Relaxed surfaces of WO2Br2 (Pmc21)

Miller indices refer to the conventional cell with roughly a = 8.5 Å, b = 3.9 Å, c = 7.7 Å. A slab's termination, or an adsorbate's site, needn't be the most stable one. Unless it was free, the lattice is the bulk crystal's, which may come from another functional.

A (100) slab (8 Br, 8 O and 4 W atoms), relaxed in r2SCAN+rVV10:
20
Lattice="3.8665 0 0 0 7.5781 0 0 0 28.127" pbc="T T F"
Br 0.04 3.546 7.399
Br 3.827 7.335 7.399
O 0.025 1.743 9.834
O 1.893 3.646 9.834
W 3.647 3.753 9.832
O 3.842 5.532 9.834
O 1.974 7.435 9.834
W 0.22 7.542 9.832
Br 0.041 3.545 12.267
Br 3.826 7.334 12.267
Br 0.041 3.545 15.86
Br 3.826 7.334 15.86
O 0.025 1.743 18.293
O 1.893 3.646 18.293
W 3.647 3.753 18.295
O 3.842 5.532 18.293
O 1.974 7.435 18.293
W 0.22 7.542 18.295
Br 0.04 3.546 20.728
Br 3.827 7.335 20.728

A (100) slab (12 Br, 12 O and 6 W atoms), relaxed in r2SCAN+rVV10 with the first 10 atoms held:
30
Lattice="3.8665 0 0 0 7.5781 0 0 0 36.6422" pbc="T T F"
Br 0.039 3.546 15.885
Br 3.827 7.335 15.885
O 0.025 1.741 18.321
O 1.894 3.646 18.321
W 3.648 3.752 18.321
O 3.842 5.53 18.321
O 1.972 7.435 18.321
W 0.219 7.541 18.321
Br 0.039 3.546 20.757
Br 3.827 7.335 20.757
Br 0.04 3.546 7.399
Br 3.827 7.335 7.399
O 0.025 1.743 9.834
O 1.893 3.646 9.834
W 3.647 3.753 9.832
O 3.842 5.532 9.834
O 1.974 7.435 9.834
W 0.22 7.542 9.832
Br 0.041 3.545 12.267
Br 3.826 7.334 12.267
Br 0.041 3.545 24.375
Br 3.826 7.334 24.375
O 0.025 1.743 26.809
O 1.893 3.646 26.809
W 3.647 3.753 26.81
O 3.842 5.532 26.809
O 1.974 7.435 26.809
W 0.22 7.542 26.81
Br 0.04 3.546 29.243
Br 3.827 7.335 29.243
